Relaxed surfaces of Tl4Nb4O13 (Pmma)

Miller indices refer to the conventional cell with roughly a = 7.5 Å, b = 7.5 Å, c = 10.6 Å. A slab's termination, or an adsorbate's site, needn't be the most stable one. Unless it was free, the lattice is the bulk crystal's, which may come from another functional.

A (100) slab (16 Nb, 52 O and 16 Tl atoms), relaxed in r2SCAN with the first 38 atoms held:
84
Lattice="7.4872 0 0 0 10.6875 0 0 0 29.8162" pbc="T T F"
Tl 0 0 11.646
Nb 3.744 0 11.646
Nb 0 5.344 11.646
Tl 3.744 5.344 11.646
O 2.289 9.387 12.098
O 5.198 9.387 12.098
O 1.376 6.689 12.158
O 6.111 6.689 12.158
O 3.744 0.605 13.518
O 0 1.024 13.518
Tl 1.987 2.729 13.518
Tl 5.5 2.729 13.518
O 0 4.691 13.518
O 3.744 7.459 13.518
Nb 1.858 8.024 13.518
Nb 5.63 8.024 13.518
O 0 8.772 13.518
O 1.376 6.689 14.878
O 6.111 6.689 14.878
O 2.289 9.387 14.938
O 5.198 9.387 14.938
Tl 0 0 15.39
Nb 3.744 0 15.39
Nb 0 5.344 15.39
Tl 3.744 5.344 15.39
O 2.289 1.3 15.843
O 5.198 1.3 15.843
O 1.376 3.998 15.902
O 6.111 3.998 15.902
O 0 1.916 17.262
Nb 1.858 2.664 17.262
Nb 5.63 2.664 17.262
O 3.744 3.228 17.262
O 0 5.997 17.262
Tl 1.987 7.959 17.262
Tl 5.5 7.959 17.262
O 0 9.664 17.262
O 3.744 10.083 17.262
Tl 3.741 3.903 6.786
O 0.002 6.22 6.773
O 3.747 9.831 6.775
Tl 7.485 0.019 7.577
Nb 3.744 0.265 8.096
O 2.208 1.371 8.102
O 5.278 1.372 8.103
Nb 0 5.127 8.115
O 1.549 4.037 8.16
O 5.937 4.038 8.157
O 7.485 2.063 9.581
O 3.742 3.201 9.553
Nb 1.846 2.67 9.702
Nb 5.616 2.68 9.702
O 0 6.11 9.748
Tl 5.595 8.024 9.75
O 3.744 9.993 9.734
Tl 1.893 8.023 9.752
O 0 9.644 9.916
O 2.335 1.32 10.998
O 5.152 1.32 10.999
O 1.363 4.03 10.962
O 6.122 4.032 10.96
O 2.17 1.262 18.593
O 5.232 1.263 18.57
O 1.451 3.877 18.627
O 6.106 3.952 18.609
Tl 7.439 0.001 19.088
Nb 3.737 0.217 19.241
Nb 0.034 5.073 19.415
O 1.472 6.314 19.73
O 2.392 9.594 19.722
O 5.089 9.764 20.04
O 7.446 8.54 20.053
Tl 3.934 4.854 20.199
O 6.198 6.166 20.273
O 3.813 7.421 20.527
Nb 1.872 7.972 20.667
O 3.479 1.361 20.835
Tl 1.648 2.373 20.798
Nb 5.657 8.025 20.822
O 0.007 0.954 20.875
O 0.368 4.014 20.963
O 1.651 8.022 22.368
Tl 5.678 0.466 22.497
O 5.78 8.415 22.506

A (011) slab (16 Nb, 52 O and 16 Tl atoms), relaxed in r2SCAN with the first 22 atoms held:
84
Lattice="7.4885 0 0 0 13.0492 0 0 0 27.0443" pbc="T T F"
O 5.616 12.553 12.308
O 4.197 1.917 12.393
O 7.036 1.917 12.393
O 1.872 5.865 12.423
O 0.512 8.36 12.355
O 3.233 8.36 12.355
O 5.616 5.135 12.935
Tl 1.872 0.921 13.46
Nb 5.616 1.049 13.529
Tl 0 4.296 13.522
Tl 3.744 4.296 13.522
Nb 1.872 7.543 13.515
Tl 0 10.821 13.522
Tl 3.744 10.821 13.522
Tl 5.616 7.671 13.584
O 1.872 3.457 14.11
O 5.616 2.727 14.621
O 4.256 0.232 14.689
O 6.977 0.232 14.689
O 0.452 6.675 14.651
O 3.292 6.675 14.651
O 1.872 9.088 14.736
O 1.463 12.557 6.903
Tl 5.79 3.141 7.513
Tl 2.178 1.159 7.634
Nb 5.631 9.821 7.625
Tl 1.888 7.224 7.683
O 4.232 8.968 8.316
O 7.033 8.977 8.324
O 5.604 11.422 8.374
O 0.34 2.296 8.535
O 3.497 2.43 8.496
O 1.872 4.969 8.566
Tl 1.74 11.723 9.554
O 0.507 6.829 10.023
O 3.248 6.838 10.026
O 1.877 9.156 9.985
O 7.011 0.201 10.138
O 4.231 0.251 10.075
O 5.631 2.683 10.076
Tl 5.608 5.456 10.144
Nb 1.807 5.305 10.32
Nb 0.084 2.096 10.372
Nb 3.806 2.247 10.461
Nb 3.701 8.617 10.526
Nb 0.036 8.661 10.536
Nb 5.551 12.053 10.469
O 1.918 1.62 10.717
O 5.622 8.141 10.68
O 4.255 10.527 10.708
O 7.008 10.517 10.685
O 0.457 4.031 10.894
O 3.311 4.071 10.903
O 7.055 4.521 16.142
O 4.201 4.561 16.151
O 5.662 6.972 16.327
O 0.511 11.114 16.336
O 1.878 0.45 16.365
O 3.264 11.124 16.359
Nb 3.781 12.98 16.509
Nb 7.445 13.024 16.518
Nb 0.061 6.345 16.583
Nb 1.807 9.588 16.575
Nb 5.551 3.287 16.724
Nb 3.829 6.496 16.672
Tl 1.864 3.135 16.901
O 3.266 8.39 16.906
O 4.251 1.763 17.022
O 6.993 1.754 17.019
O 1.887 5.909 16.968
O 0.487 8.341 16.969
O 5.621 12.485 17.059
Tl 5.484 9.918 17.49
O 5.616 3.623 18.478
O 7.241 6.162 18.548
O 4.084 6.296 18.509
O 1.859 10.219 18.67
O 0.488 12.673 18.728
O 3.288 12.664 18.72
Tl 5.632 1.368 19.361
Tl 5.922 7.432 19.411
Nb 1.887 11.82 19.419
Tl 2.045 5.451 19.531
O 5.207 9.084 20.141

A (100) slab (16 Nb, 52 O and 16 Tl atoms), relaxed in r2SCAN with the first 29 atoms held:
84
Lattice="7.4872 0 0 0 10.6875 0 0 0 28.3965" pbc="T T F"
O 1.376 3.998 12.495
O 6.111 3.998 12.495
O 2.289 1.3 12.554
O 5.198 1.3 12.554
Tl 0 0 13.006
Nb 3.744 0 13.006
Nb 0 5.344 13.006
Tl 3.744 5.344 13.006
O 1.376 6.689 13.518
O 6.111 6.689 13.518
O 2.289 9.387 13.459
O 5.198 9.387 13.459
O 3.744 0.605 14.878
O 0 1.024 14.878
Tl 1.987 2.729 14.878
Tl 5.5 2.729 14.878
O 0 4.691 14.878
O 3.744 7.459 14.878
Nb 1.858 8.024 14.878
Nb 5.63 8.024 14.878
O 0 8.772 14.878
O 1.376 6.689 16.239
O 6.111 6.689 16.239
O 2.289 9.387 16.298
O 5.198 9.387 16.298
Tl 0 0 16.751
Nb 3.744 0 16.751
Nb 0 5.344 16.751
Tl 3.744 5.344 16.751
O 0 8.275 6.884
O 3.744 7.801 6.953
Tl 1.836 2.299 7.109
Tl 5.651 2.299 7.109
O 0 4.596 7.438
O 3.744 0.319 7.458
Nb 1.854 8.039 7.574
Nb 5.633 8.039 7.574
O 0 0.934 7.652
O 1.534 6.61 8.59
O 5.953 6.61 8.59
Tl 3.744 4.749 8.716
O 2.07 9.314 8.809
O 5.417 9.314 8.809
Nb 0 5.033 9.167
Nb 3.744 0.199 9.273
Tl 0 0.156 9.497
O 2.299 1.344 9.673
O 5.188 1.344 9.673
O 1.432 3.919 9.714
O 6.055 3.919 9.714
O 0 1.952 11.126
O 3.744 3.25 11.091
O 0 5.943 11.108
O 3.744 10.05 11.102
O 0 9.659 11.197
Nb 1.874 2.676 11.253
Nb 5.613 2.676 11.253
Tl 1.991 7.868 11.268
Tl 5.496 7.868 11.268
O 2.302 1.26 17.168
O 5.186 1.26 17.168
O 1.361 4.032 17.223
O 6.126 4.032 17.223
O 0 9.41 18.393
O 3.744 3.383 18.508
O 0 6.148 18.588
O 3.744 9.989 18.646
O 0 1.708 18.697
Nb 1.892 2.731 18.743
Nb 5.595 2.731 18.743
Tl 1.999 7.856 18.834
Tl 5.488 7.856 18.834
O 2.522 1.499 20.02
O 4.965 1.499 20.02
O 1.297 3.883 20.023
O 6.19 3.883 20.023
Tl 0 10.579 20.259
Nb 3.744 10.675 20.347
Nb 0 5.506 20.393
O 2.047 9.91 20.928
O 5.44 9.91 20.928
O 1.44 6.329 21.112
O 6.047 6.329 21.112
Tl 3.744 5.048 21.419

A (111) slab (24 Nb, 78 O and 24 Tl atoms), relaxed in r2SCAN with the first 46 atoms held:
126
Lattice="10.5894 0 0 -5.2938 11.9271 0 0 0 28.9932" pbc="T T F"
O 1.323 8.356 11.795
O 2.035 3.061 12.114
O 5.905 3.051 12.134
O -3.972 9.531 12.377
Nb 2.646 1.263 12.713
Tl 7.941 1.263 12.713
Nb -0.001 7.226 12.713
Tl 5.294 7.226 12.713
O -1.349 8.706 12.656
O 1.347 5.746 12.771
O 3.97 4.922 13.049
O -2.037 11.391 13.312
O 4.683 11.401 13.292
O -1.325 6.097 13.631
Tl -0.083 3.642 13.801
O 3.981 2.197 13.858
Nb 5.283 3.669 13.894
O 6.593 5.2 13.873
Nb -2.658 9.617 13.887
Tl 2.565 9.708 13.851
O 1.322 1.26 14.189
O 3.97 7.556 14.354
O -3.357 7.815 14.454
O 0.707 7.793 14.499
O 6.617 2.571 14.838
O -3.961 10.537 15.036
Nb -0.002 0.087 15.085
Tl 5.293 0.087 15.085
O 9.253 1.565 15.135
Nb -2.649 6.051 15.085
Tl 2.646 6.051 15.085
O -1.325 9.531 15.332
O 4.585 4.309 15.672
O 8.649 4.287 15.716
O 1.322 4.546 15.817
O 3.97 10.842 15.982
Tl 2.727 2.394 16.319
Nb 7.95 2.485 16.284
O -1.301 6.902 16.297
Nb 0.009 8.433 16.277
O 1.311 9.905 16.312
Tl 5.375 8.46 16.37
O 6.617 6.005 16.54
O 0.609 0.701 16.879
O 7.329 0.711 16.859
O 1.322 7.18 17.122
Tl 4.824 0.979 6.447
Tl 7.414 6.485 6.914
O 6.34 8.742 7.111
O 1.359 11.88 7.554
Tl -0.093 9.249 7.741
O 4.091 10.94 7.718
O -1.102 6.891 8.049
Nb 5.175 9.492 8.251
O 8.932 1.64 8.353
Tl 3.848 5.524 8.409
O 4.512 2.055 8.521
O -1.029 4.352 8.827
O 4.013 8.153 8.812
Nb 2.654 11.845 8.776
O 1.333 7.386 9.172
Nb -0.05 6.08 9.331
Tl 1.488 2.065 9.42
Nb 8.35 3.059 9.419
O 6.682 3.884 9.356
O 2.146 10.117 9.607
O -1.265 9.66 9.749
O 6.117 10 9.784
O 6.928 1.343 9.972
O 1.435 4.845 9.963
Nb 5.185 2.418 10.162
O 4.034 4.001 10.407
Nb 2.679 8.381 10.402
O 4.042 11.81 10.508
Tl -2.714 8.582 10.64
O -0.859 6.509 10.96
O 3.35 6.614 10.957
O 4.003 1.325 11.181
O 6.709 6.797 11.209
O 8.818 3.249 11.276
Tl 0.016 10.819 11.432
O 1.348 0.366 11.493
Nb 2.64 4.816 11.537
O 4.041 9.194 11.485
Nb 5.273 10.942 11.54
Tl 7.598 4.913 11.834
O 6.609 3.402 17.428
O 3.956 6.378 17.373
Nb 5.204 4.802 17.473
Tl -2.94 10.744 17.511
Nb 2.741 10.908 17.545
Tl 0.264 5.012 17.595
O 9.287 2.57 17.73
O 3.247 9.038 17.991
O -0.7 8.942 18.074
O 4.022 3.831 18.486
Tl -2.757 7.271 18.598
O 3.972 11.783 18.602
Tl 5.344 1.478 18.701
O 1.334 2.862 18.706
Nb 2.731 7.335 18.659
Nb -0.006 1.43 18.775
O -1.209 5.287 19.079
O 1.441 10.863 19.145
O 6.15 5.405 19.246
O 1.962 5.513 19.224
O 1.213 0.074 19.634
Tl 8.159 3.666 19.583
O 1.326 8.119 19.725
Nb 0.088 9.613 19.684
O -1.29 11.179 19.748
O 4.061 7.346 20.076
Nb 2.451 3.781 20.2
O -0.812 1.959 20.314
O 6.877 2.319 20.307
Nb 2.72 0.175 20.742
O 3.177 1.992 20.747
Nb 5.146 5.957 20.765
Tl 8.068 0.41 21.246
O 3.899 4.649 21.253
Tl 0.105 6.242 21.319
O -0.579 9.154 21.297
O 1.164 3.954 21.367
O 6.267 6.513 21.986
O -2.807 11.296 22.308
Tl -2.343 8.993 23.018

A (101) slab (16 Nb, 52 O and 16 Tl atoms), relaxed in r2SCAN with the first 30 atoms held:
84
Lattice="7.4872 0 0 0 13.0499 0 0 0 27.0784" pbc="T T F"
Tl 0 4.456 11.648
Nb 3.744 4.456 11.648
Nb 1.858 7.711 11.643
Nb 5.63 7.711 11.643
Nb 0 10.981 11.648
Tl 3.744 10.981 11.648
Nb 1.858 1.2 11.652
Nb 5.63 1.2 11.652
O 2.289 5.78 12.023
O 5.198 5.78 12.023
O 3.744 8.174 11.967
O 1.376 12.376 12.001
O 6.111 12.376 12.001
O 0 1.812 12.082
O 3.744 3.876 13.528
O 1.376 8.024 13.523
O 6.111 8.024 13.523
O 2.289 1.502 13.597
O 5.198 1.502 13.597
O 0 10.441 13.556
O 0 4.22 13.768
Tl 0 2.307 14.714
Nb 3.744 2.307 14.714
Tl 1.987 5.616 14.747
Tl 5.5 5.616 14.747
Nb 0 8.832 14.714
Tl 3.744 8.832 14.714
Tl 1.987 12.048 14.681
Tl 5.5 12.048 14.681
O 0 0.394 15.66
O 7.481 0.054 7.181
O 3.742 8.225 7.452
O 2.148 5.869 7.727
O 5.34 5.871 7.722
O 0.001 8.548 8.079
Tl 3.739 0.41 8.343
Tl 2.014 3.596 8.349
Tl 5.479 3.602 8.34
Nb 3.745 6.666 8.41
Tl 1.976 9.642 8.455
Tl 5.513 9.639 8.457
Tl 0.002 6.579 8.675
Nb 7.482 0.068 8.916
O 7.486 4.606 9.572
O 7.482 11.394 9.634
O 1.527 0.9 9.663
O 5.954 0.91 9.668
O 3.748 4.891 9.795
O 2.345 7.532 9.796
O 5.141 7.533 9.794
O 3.744 0.703 11.311
O 2.281 3.073 11.293
O 5.203 3.073 11.315
O 0 7.071 11.262
O 1.377 9.64 11.305
O 6.11 9.64 11.304
O 2.112 3.097 15.826
O 4.98 3.025 15.893
O 7.462 7.438 15.931
O 6.021 9.777 15.934
O 3.613 0.641 15.974
O 1.392 9.799 15.955
Nb 1.816 3.456 17.645
O 1.251 5.264 17.664
O 5.942 5.353 17.718
Nb 5.649 9.949 17.729
Nb 3.688 0.268 17.783
O 7.407 2.849 17.756
O 3.636 9.582 17.839
Nb 1.754 9.921 17.762
Tl 0.163 0.327 17.926
O 4.947 11.848 17.868
O 2.2 11.918 18.036
Nb 7.327 6.673 18.224
O 2.19 1.524 18.295
Nb 5.539 3.5 18.309
O 3.527 3.884 18.292
O 1.283 8.223 18.335
O 5.932 8.192 18.32
O 7.363 10.582 18.303
O 4.982 1.468 18.374
Tl 3.628 6.614 19.065
O 7.439 6.363 19.899
O 5.791 3.686 19.982
